Relaxed structures from a DFT study of a vacancy of W in free-standing monolayer 2H-WSe2

They can include metastable forms and reference structures, such as a clean host or a free molecule. Learned potentials proposed many of the starting structures, and made any amorphous part.

A slab (Se72W35, charge -1, net moment 1 μB), relaxed in rev-vdW-DF2:
107
Lattice="19.8263 0 0 -9.9132 17.1701 0 0 0 19" pbc="T T F"
Se 8.136 16.121 7.633
Se 4.89 16.187 7.737
Se 6.587 1.897 7.842
Se 9.901 1.905 7.813
Se 13.214 1.905 7.779
Se 16.562 1.899 7.762
Se -0.013 1.984 7.817
Se 4.949 4.744 7.833
Se 1.659 4.791 7.819
Se 8.255 4.76 7.82
Se 11.564 4.768 7.805
Se 14.876 4.776 7.79
Se -1.655 4.853 7.778
Se 3.307 7.638 7.808
Se 6.609 7.621 7.813
Se 9.916 7.627 7.812
Se 13.218 7.635 7.811
Se -3.309 7.656 7.804
Se 0.002 7.657 7.806
Se -4.955 10.502 7.82
Se -1.659 10.505 7.813
Se 1.644 10.495 7.803
Se 4.949 10.481 7.794
Se 8.271 10.489 7.807
Se 11.573 10.496 7.821
Se 3.279 13.337 7.781
Se 6.586 13.316 7.768
Se -3.315 13.36 7.836
Se -0.016 13.353 7.809
Se 9.951 13.373 7.818
Se -1.666 16.212 7.827
Se 1.625 16.209 7.793
Se 3.252 1.861 7.907
Se -6.607 13.368 7.868
Se -4.972 16.213 7.876
Se -8.413 16.304 8.095
W 14.887 2.847 9.444
W -1.612 2.938 9.418
W 4.935 14.299 9.44
W 8.245 14.289 9.424
W 6.598 17.083 9.374
W 4.946 2.848 9.535
W 8.257 2.856 9.505
W 11.573 2.855 9.478
W -3.31 5.747 9.479
W 3.312 5.747 9.5
W 6.605 5.719 9.5
W 9.915 5.719 9.491
W 13.225 5.718 9.481
W 0 5.758 9.488
W -4.957 8.59 9.495
W -1.654 8.599 9.491
W 1.654 8.598 9.49
W 4.957 8.588 9.488
W 8.262 8.582 9.489
W 11.566 8.582 9.495
W -6.598 11.43 9.513
W -3.302 11.446 9.507
W -0.001 11.449 9.492
W 3.3 11.443 9.478
W 6.596 11.428 9.474
W 9.915 11.452 9.495
W -4.94 14.301 9.548
W -1.65 14.304 9.508
W 1.647 14.303 9.477
W -3.29 17.166 9.528
W -0.001 17.165 9.492
W 3.289 17.164 9.457
W 1.634 2.93 9.55
W -8.248 14.302 9.576
W -6.607 17.104 9.609
Se 8.386 16.282 10.914
Se 13.246 1.898 11.14
Se 16.589 1.856 11.06
Se 0.019 1.963 11.134
Se 14.882 4.742 11.147
Se 3.31 13.356 11.15
Se 6.598 13.361 11.124
Se 4.964 16.209 11.115
Se 3.274 1.91 11.223
Se 6.616 1.908 11.204
Se 9.928 1.906 11.171
Se -1.655 4.79 11.158
Se 1.655 4.844 11.193
Se 4.953 4.778 11.189
Se 8.265 4.769 11.178
Se 11.575 4.76 11.162
Se -3.305 7.637 11.172
Se 6.61 7.634 11.172
Se 9.913 7.626 11.172
Se 13.22 7.619 11.17
Se -0.001 7.654 11.174
Se 3.308 7.653 11.177
Se -4.948 10.481 11.191
Se -1.645 10.494 11.18
Se 1.656 10.502 11.17
Se 4.953 10.498 11.166
Se 8.254 10.494 11.165
Se 11.559 10.487 11.182
Se -6.587 13.316 11.222
Se -3.282 13.339 11.205
Se 0.013 13.353 11.176
Se 9.874 13.368 11.178
Se -4.9 16.195 11.246
Se -1.629 16.21 11.193
Se 1.663 16.212 11.158
Se -8.14 16.125 11.367

A slab (Se162W80, charge -1, net moment 1 μB), relaxed in r2SCAN+rVV10:
242
Lattice="29.6926 0 0 -14.8463 25.7145 0 0 0 19" pbc="T T F"
Se 9.829 24.727 7.747
Se 13.068 24.663 7.657
Se 13.188 1.903 7.839
Se 16.489 1.904 7.822
Se 19.791 1.903 7.805
Se 23.097 1.902 7.779
Se 26.442 1.892 7.777
Se -0.013 1.994 7.839
Se 1.66 4.796 7.842
Se 11.539 4.757 7.844
Se 14.84 4.76 7.83
Se 18.142 4.761 7.816
Se 21.447 4.764 7.804
Se 24.755 4.77 7.795
Se -1.649 4.858 7.793
Se 3.308 7.637 7.838
Se 6.597 7.61 7.846
Se 9.893 7.612 7.843
Se 13.192 7.615 7.835
Se 16.493 7.618 7.825
Se 19.795 7.621 7.817
Se 23.096 7.626 7.812
Se -3.302 7.653 7.814
Se 0.008 7.657 7.825
Se -4.951 10.492 7.822
Se -1.649 10.498 7.824
Se 1.653 10.494 7.83
Se 4.952 10.482 7.834
Se 8.248 10.471 7.837
Se 11.546 10.471 7.835
Se 14.845 10.474 7.83
Se 18.144 10.477 7.826
Se 21.444 10.48 7.823
Se -6.599 13.34 7.829
Se -3.3 13.344 7.828
Se -0.001 13.345 7.828
Se 3.299 13.339 7.829
Se 6.598 13.332 7.829
Se 9.898 13.328 7.83
Se 13.198 13.331 7.831
Se 16.497 13.334 7.832
Se 19.795 13.336 7.831
Se -8.244 16.192 7.838
Se -4.948 16.195 7.836
Se -1.652 16.196 7.831
Se 1.645 16.193 7.827
Se 4.943 16.187 7.823
Se 8.243 16.181 7.822
Se 11.549 16.186 7.826
Se 14.851 16.191 7.832
Se 18.148 16.193 7.839
Se -9.885 19.046 7.848
Se -6.594 19.048 7.848
Se -3.3 19.049 7.839
Se -0.006 19.048 7.83
Se 3.289 19.043 7.82
Se 6.584 19.034 7.813
Se 9.885 19.026 7.808
Se 13.207 19.047 7.823
Se 16.507 19.053 7.843
Se -1.655 21.904 7.837
Se 1.639 21.902 7.823
Se 4.932 21.895 7.809
Se 8.219 21.878 7.789
Se 11.516 21.857 7.781
Se 14.886 21.931 7.843
Se -3.303 24.76 7.846
Se -0.009 24.76 7.83
Se 3.285 24.758 7.813
Se 6.57 24.75 7.792
Se 3.24 1.857 7.945
Se 6.575 1.894 7.878
Se 9.885 1.901 7.856
Se 4.941 4.737 7.865
Se 8.238 4.752 7.859
Se -11.529 21.91 7.889
Se -8.242 21.902 7.869
Se -4.949 21.903 7.852
Se -9.889 24.75 7.9
Se -6.598 24.756 7.867
Se -13.291 24.828 8.077
W 24.761 2.844 9.433
W -1.609 2.947 9.415
W 9.867 22.841 9.435
W 13.163 22.841 9.423
W 11.526 25.619 9.378
W 8.225 25.707 9.442
W 13.199 -0.002 9.503
W 16.494 -0.002 9.486
W 8.239 2.851 9.529
W 11.545 2.855 9.511
W 14.847 2.855 9.494
W 18.149 2.855 9.478
W 21.455 2.851 9.459
W -3.307 5.746 9.472
W 3.308 5.747 9.513
W 6.591 5.712 9.52
W 9.895 5.712 9.513
W 13.196 5.712 9.501
W 16.498 5.712 9.488
W 19.799 5.711 9.475
W 23.103 5.712 9.466
W 0 5.762 9.491
W -4.953 8.585 9.482
W -1.653 8.598 9.487
W 1.653 8.598 9.498
W 4.954 8.585 9.505
W 8.247 8.57 9.507
W 11.546 8.569 9.502
W 14.847 8.569 9.494
W 18.147 8.569 9.487
W 21.447 8.57 9.481
W -6.6 11.433 9.49
W -3.301 11.44 9.491
W 0 11.444 9.494
W 3.301 11.44 9.497
W 6.6 11.433 9.499
W 9.898 11.427 9.498
W 13.197 11.426 9.496
W 16.496 11.426 9.494
W 19.795 11.427 9.491
W -8.247 14.284 9.498
W -4.949 14.288 9.497
W -1.65 14.292 9.495
W 1.649 14.292 9.494
W 4.948 14.288 9.493
W 8.247 14.284 9.492
W 11.546 14.284 9.493
W 14.846 14.284 9.496
W 18.146 14.284 9.498
W -9.891 17.136 9.507
W -6.594 17.138 9.506
W -3.297 17.143 9.502
W 0 17.145 9.495
W 3.296 17.143 9.49
W 6.593 17.138 9.485
W 9.89 17.135 9.485
W 13.196 17.142 9.491
W 16.496 17.143 9.502
W -11.53 19.977 9.521
W -8.236 19.989 9.522
W -4.941 19.995 9.513
W -1.648 19.999 9.502
W 1.647 19.999 9.49
W 4.941 19.995 9.479
W 8.235 19.987 9.471
W 11.528 19.977 9.473
W 14.847 20.008 9.498
W -6.586 22.848 9.529
W 6.585 22.847 9.463
W -3.294 22.855 9.511
W 0 22.856 9.496
W 3.293 22.854 9.48
W -8.226 25.708 9.548
W -4.941 25.711 9.521
W 4.94 25.71 9.469
W 4.934 2.845 9.553
W 1.618 2.945 9.564
W -13.165 22.847 9.578
W -9.869 22.843 9.558
W -11.529 25.627 9.611
Se 13.277 24.817 10.927
Se 26.459 1.856 11.036
Se 19.809 1.902 11.132
Se 23.12 1.895 11.109
Se 0.017 1.982 11.131
Se 24.754 4.736 11.12
Se -1.658 4.795 11.141
Se 18.155 4.757 11.144
Se 21.456 4.751 11.128
Se -3.306 7.636 11.147
Se 19.8 7.611 11.145
Se 23.097 7.609 11.141
Se 6.593 19.047 11.144
Se 9.884 19.044 11.145
Se 4.948 21.903 11.14
Se 8.24 21.9 11.124
Se 11.524 21.906 11.107
Se 9.886 24.75 11.093
Se 3.303 24.761 11.144
Se 6.597 24.757 11.123
Se 3.253 1.897 11.211
Se 6.597 1.904 11.209
Se 9.902 1.904 11.184
Se 13.204 1.904 11.167
Se 16.506 1.904 11.15
Se 4.938 4.771 11.191
Se 8.246 4.765 11.183
Se 11.551 4.762 11.172
Se 14.853 4.76 11.158
Se 1.648 4.854 11.188
Se 6.597 7.626 11.175
Se 9.898 7.621 11.171
Se 13.2 7.618 11.163
Se 16.501 7.615 11.154
Se -0.007 7.656 11.16
Se 3.302 7.652 11.172
Se -4.952 10.482 11.153
Se -1.653 10.493 11.157
Se 1.649 10.497 11.163
Se 4.951 10.491 11.166
Se 8.249 10.48 11.166
Se 11.548 10.477 11.163
Se 14.848 10.474 11.159
Se 18.147 10.471 11.155
Se 21.446 10.47 11.152
Se -6.598 13.331 11.16
Se -3.299 13.338 11.16
Se 0 13.343 11.16
Se 3.3 13.343 11.161
Se 6.599 13.339 11.16
Se 9.897 13.335 11.159
Se 13.196 13.333 11.159
Se 16.495 13.33 11.16
Se 19.795 13.328 11.16
Se -8.243 16.181 11.169
Se -4.944 16.186 11.167
Se -1.646 16.192 11.163
Se 1.651 16.195 11.159
Se 4.947 16.194 11.155
Se 8.244 16.19 11.153
Se 11.544 16.192 11.153
Se 14.841 16.19 11.16
Se 18.144 16.185 11.166
Se -9.885 19.027 11.184
Se -6.585 19.035 11.179
Se -3.29 19.043 11.171
Se 0.005 19.047 11.162
Se 3.299 19.048 11.152
Se 16.487 19.046 11.171
Se 13.185 19.052 11.15
Se -11.516 21.857 11.213
Se -8.219 21.88 11.204
Se -4.931 21.895 11.183
Se -1.64 21.902 11.168
Se 1.654 21.904 11.154
Se 14.805 21.928 11.156
Se -9.833 24.732 11.243
Se -6.571 24.752 11.198
Se -3.285 24.759 11.177
Se 0.008 24.761 11.16
Se -13.067 24.663 11.343

A slab (Se72W35, charge -2, net moment 2 μB), relaxed in rev-vdW-DF2:
107
Lattice="19.8263 0 0 -9.9132 17.1701 0 0 0 19" pbc="T T F"
Se 8.109 16.133 7.648
Se 6.589 1.909 7.845
Se 9.909 1.909 7.827
Se 13.23 1.911 7.818
Se 16.588 1.91 7.847
Se 8.254 4.765 7.833
Se 11.57 4.768 7.826
Se 14.885 4.766 7.831
Se -3.297 7.637 7.829
Se 0.002 7.633 7.843
Se 3.297 7.629 7.833
Se 6.602 7.621 7.826
Se 9.915 7.627 7.819
Se 13.224 7.627 7.823
Se -4.941 10.484 7.816
Se -1.648 10.489 7.823
Se 1.641 10.485 7.82
Se 4.937 10.474 7.804
Se 8.259 10.488 7.799
Se 11.575 10.492 7.807
Se -6.562 13.329 7.804
Se -3.291 13.349 7.821
Se -0.007 13.348 7.816
Se 3.274 13.337 7.795
Se 6.555 13.309 7.758
Se 9.932 13.378 7.783
Se -4.941 16.213 7.833
Se -1.651 16.213 7.823
Se 1.633 16.211 7.809
Se 4.897 16.201 7.77
Se 3.246 1.892 7.906
Se -1.639 4.794 7.858
Se 1.646 4.775 7.876
Se 4.941 4.756 7.852
Se -8.237 16.191 7.86
Se 0.001 1.804 8.073
W 8.201 14.301 9.4
W 6.576 17.103 9.432
W 4.945 2.856 9.542
W 8.259 2.858 9.513
W 11.572 2.857 9.501
W 14.887 2.852 9.502
W -3.309 5.748 9.519
W 3.309 5.749 9.533
W 6.605 5.722 9.515
W 9.914 5.723 9.504
W 13.225 5.721 9.505
W -4.952 8.588 9.505
W -1.651 8.596 9.515
W 1.652 8.596 9.516
W 4.952 8.588 9.504
W 8.26 8.589 9.492
W 11.568 8.588 9.495
W -6.591 11.432 9.493
W -3.296 11.442 9.504
W -0.001 11.447 9.504
W 3.295 11.442 9.49
W 6.589 11.43 9.474
W 9.913 11.46 9.467
W -8.202 14.302 9.464
W -4.933 14.295 9.505
W -1.644 14.303 9.504
W 1.643 14.302 9.491
W 4.93 14.293 9.455
W -6.574 17.122 9.55
W -3.283 17.162 9.515
W 0 17.165 9.503
W 3.282 17.162 9.487
W -1.611 2.925 9.569
W 1.628 2.918 9.607
W 0 5.755 9.551
Se 8.359 16.271 10.924
Se 6.601 13.358 11.13
Se 9.896 13.412 11.104
Se 4.945 16.194 11.146
Se 16.555 1.849 11.156
Se 3.292 1.882 11.227
Se 6.614 1.9 11.201
Se 9.921 1.904 11.184
Se 13.23 1.896 11.175
Se -1.668 4.827 11.234
Se 1.664 4.839 11.248
Se 4.959 4.774 11.209
Se 8.265 4.77 11.189
Se 11.569 4.766 11.181
Se 14.874 4.757 11.188
Se -3.309 7.65 11.197
Se 6.614 7.642 11.182
Se 9.913 7.639 11.175
Se 13.215 7.634 11.18
Se 0 7.666 11.212
Se 3.311 7.658 11.203
Se -4.953 10.492 11.185
Se -1.649 10.502 11.192
Se 1.654 10.507 11.187
Se 4.955 10.501 11.174
Se 8.264 10.513 11.156
Se 11.554 10.509 11.163
Se -6.596 13.341 11.178
Se -3.291 13.345 11.188
Se 0.006 13.353 11.184
Se 3.304 13.353 11.164
Se -8.218 16.201 11.164
Se -4.909 16.189 11.207
Se -1.636 16.207 11.192
Se 1.652 16.207 11.178
Se -0.005 2.079 11.352

A slab (Se162W80, charge -2, net moment 2 μB), relaxed in r2SCAN+rVV10:
242
Lattice="29.6926 0 0 -14.8463 25.7145 0 0 0 19" pbc="T T F"
Se 13.044 24.677 7.69
Se 13.194 1.905 7.842
Se 16.495 1.905 7.836
Se 19.798 1.905 7.832
Se 23.111 1.906 7.83
Se 11.541 4.76 7.847
Se 14.845 4.761 7.84
Se 18.149 4.761 7.837
Se 21.455 4.761 7.839
Se 24.764 4.759 7.846
Se 9.892 7.615 7.848
Se 13.194 7.616 7.841
Se 16.498 7.617 7.837
Se 19.801 7.617 7.838
Se 23.103 7.617 7.843
Se -4.946 10.484 7.842
Se -1.647 10.49 7.849
Se 4.947 10.481 7.848
Se 8.244 10.472 7.843
Se 11.545 10.472 7.837
Se 14.847 10.474 7.834
Se 18.148 10.474 7.835
Se 21.449 10.474 7.838
Se -6.594 13.333 7.836
Se -3.296 13.337 7.84
Se 0 13.339 7.842
Se 3.296 13.335 7.84
Se 6.593 13.329 7.836
Se 9.894 13.328 7.831
Se 13.196 13.331 7.827
Se 16.498 13.332 7.828
Se 19.799 13.332 7.833
Se -8.237 16.184 7.831
Se -4.942 16.188 7.835
Se -1.648 16.19 7.836
Se 1.645 16.189 7.834
Se 4.938 16.184 7.829
Se 8.235 16.179 7.822
Se 11.543 16.187 7.819
Se 14.849 16.192 7.819
Se 18.151 16.19 7.826
Se -9.873 19.034 7.825
Se -6.582 19.04 7.833
Se -3.292 19.044 7.835
Se -0.003 19.044 7.833
Se 3.286 19.041 7.827
Se 6.576 19.033 7.817
Se 9.87 19.024 7.805
Se 13.194 19.05 7.803
Se 16.506 19.054 7.813
Se -11.489 21.874 7.817
Se -8.219 21.894 7.835
Se -4.935 21.899 7.837
Se -1.648 21.902 7.835
Se 1.641 21.901 7.83
Se 4.926 21.895 7.82
Se 8.206 21.883 7.801
Se 11.482 21.855 7.77
Se 14.862 21.945 7.806
Se 9.828 24.74 7.786
Se -9.863 24.753 7.848
Se -6.581 24.758 7.844
Se -3.294 24.76 7.84
Se -0.003 24.761 7.835
Se 3.287 24.759 7.828
Se 6.57 24.755 7.817
Se 3.239 1.887 7.925
Se 6.579 1.906 7.865
Se 9.89 1.905 7.851
Se 26.467 1.899 7.87
Se -1.637 4.808 7.871
Se 1.648 4.794 7.888
Se 4.932 4.753 7.875
Se 8.237 4.758 7.859
Se -3.294 7.641 7.851
Se 0.004 7.643 7.865
Se 3.299 7.636 7.862
Se 6.591 7.614 7.857
Se 1.65 10.488 7.852
Se -13.145 24.728 7.861
Se 0.003 1.859 8.044
W 13.114 22.845 9.407
W 11.503 25.63 9.44
W 13.201 -0.002 9.504
W 24.762 2.846 9.501
W 4.936 2.851 9.544
W 8.244 2.852 9.521
W 11.547 2.855 9.51
W 14.847 2.856 9.503
W 18.148 2.855 9.499
W 21.453 2.85 9.496
W -3.305 5.749 9.521
W 6.592 5.713 9.527
W 9.896 5.713 9.515
W 13.197 5.713 9.506
W 16.498 5.713 9.502
W 19.8 5.712 9.501
W 23.104 5.711 9.506
W 0.001 5.763 9.55
W 3.306 5.752 9.54
W -4.95 8.586 9.51
W -1.651 8.599 9.522
W 1.653 8.599 9.527
W 4.951 8.588 9.521
W 8.247 8.572 9.513
W 11.547 8.571 9.506
W 14.847 8.571 9.501
W 18.148 8.57 9.5
W 21.448 8.571 9.503
W -6.598 11.433 9.504
W -3.3 11.441 9.509
W 0 11.445 9.514
W 3.3 11.441 9.513
W 6.598 11.434 9.507
W 9.897 11.429 9.501
W 13.197 11.43 9.497
W 16.497 11.429 9.496
W 19.797 11.429 9.499
W -8.244 14.284 9.498
W -4.946 14.288 9.503
W -1.649 14.292 9.506
W 1.648 14.292 9.505
W 4.946 14.288 9.501
W 8.244 14.283 9.495
W 11.546 14.287 9.489
W 14.847 14.288 9.488
W 18.147 14.287 9.492
W -9.886 17.134 9.493
W -6.589 17.137 9.499
W -3.295 17.142 9.502
W -0.001 17.143 9.501
W 3.293 17.141 9.496
W 6.588 17.136 9.489
W 9.885 17.133 9.481
W 13.194 17.149 9.476
W 16.498 17.149 9.482
W -11.522 19.978 9.486
W -8.228 19.986 9.498
W -4.936 19.993 9.501
W -1.646 19.997 9.501
W 1.645 19.997 9.496
W 4.934 19.992 9.487
W 8.226 19.984 9.475
W 11.518 19.975 9.463
W 14.845 20.014 9.46
W -9.86 22.836 9.503
W -6.576 22.847 9.506
W 6.574 22.845 9.48
W 9.855 22.832 9.452
W -13.12 22.852 9.463
W -3.289 22.853 9.504
W 0 22.854 9.499
W 3.289 22.852 9.492
W -11.504 25.651 9.544
W -8.216 25.704 9.518
W -4.936 25.709 9.511
W 1.646 25.712 9.498
W 4.935 25.708 9.492
W 8.215 25.702 9.481
W -1.599 2.938 9.56
W 1.619 2.935 9.596
Se 13.24 24.783 10.955
Se 26.436 1.844 11.131
Se 11.548 16.199 11.145
Se 14.844 16.202 11.144
Se 9.883 19.04 11.14
Se 13.196 19.066 11.128
Se 16.485 19.064 11.139
Se 8.229 21.889 11.137
Se 11.518 21.89 11.114
Se 14.831 21.965 11.08
Se 9.864 24.729 11.13
Se 3.273 1.872 11.199
Se 6.599 1.893 11.191
Se 9.901 1.9 11.177
Se 13.201 1.902 11.17
Se 16.5 1.902 11.164
Se 19.801 1.898 11.159
Se 23.107 1.889 11.155
Se 24.751 4.747 11.172
Se -1.665 4.833 11.216
Se 1.66 4.844 11.232
Se 4.946 4.763 11.2
Se 8.248 4.76 11.183
Se 11.549 4.761 11.174
Se 14.85 4.761 11.168
Se 18.15 4.758 11.164
Se 21.451 4.753 11.163
Se -3.307 7.648 11.184
Se 6.6 7.625 11.184
Se 9.899 7.621 11.175
Se 13.199 7.62 11.168
Se 16.499 7.619 11.165
Se 19.798 7.616 11.165
Se 23.096 7.617 11.17
Se -0.002 7.667 11.2
Se 3.306 7.655 11.197
Se -4.952 10.488 11.173
Se -1.652 10.501 11.182
Se 1.651 10.503 11.185
Se 4.953 10.493 11.18
Se 8.251 10.482 11.171
Se 11.549 10.48 11.165
Se 14.847 10.48 11.161
Se 18.146 10.478 11.162
Se 21.444 10.477 11.166
Se -6.599 13.337 11.167
Se -3.3 13.343 11.172
Se 0 13.348 11.175
Se 3.3 13.346 11.172
Se 6.599 13.34 11.166
Se 9.9 13.339 11.159
Se 13.198 13.341 11.155
Se 16.494 13.339 11.155
Se 19.793 13.336 11.16
Se -8.244 16.187 11.162
Se -4.945 16.19 11.167
Se -1.648 16.195 11.169
Se 1.649 16.196 11.167
Se 4.946 16.193 11.161
Se 8.243 16.19 11.154
Se 18.142 16.197 11.152
Se -9.885 19.035 11.159
Se -6.586 19.039 11.166
Se -3.292 19.044 11.168
Se 0.001 19.047 11.165
Se 3.295 19.045 11.16
Se 6.588 19.042 11.15
Se -11.521 21.879 11.157
Se -8.223 21.885 11.169
Se -4.933 21.895 11.17
Se -1.643 21.9 11.167
Se 1.648 21.901 11.162
Se 4.939 21.896 11.153
Se -13.136 24.731 11.151
Se -9.84 24.727 11.189
Se -6.573 24.748 11.179
Se 6.582 24.747 11.151
Se -3.288 24.756 11.172
Se 0.003 24.758 11.166
Se 3.294 24.756 11.16
Se -0.003 2.078 11.31
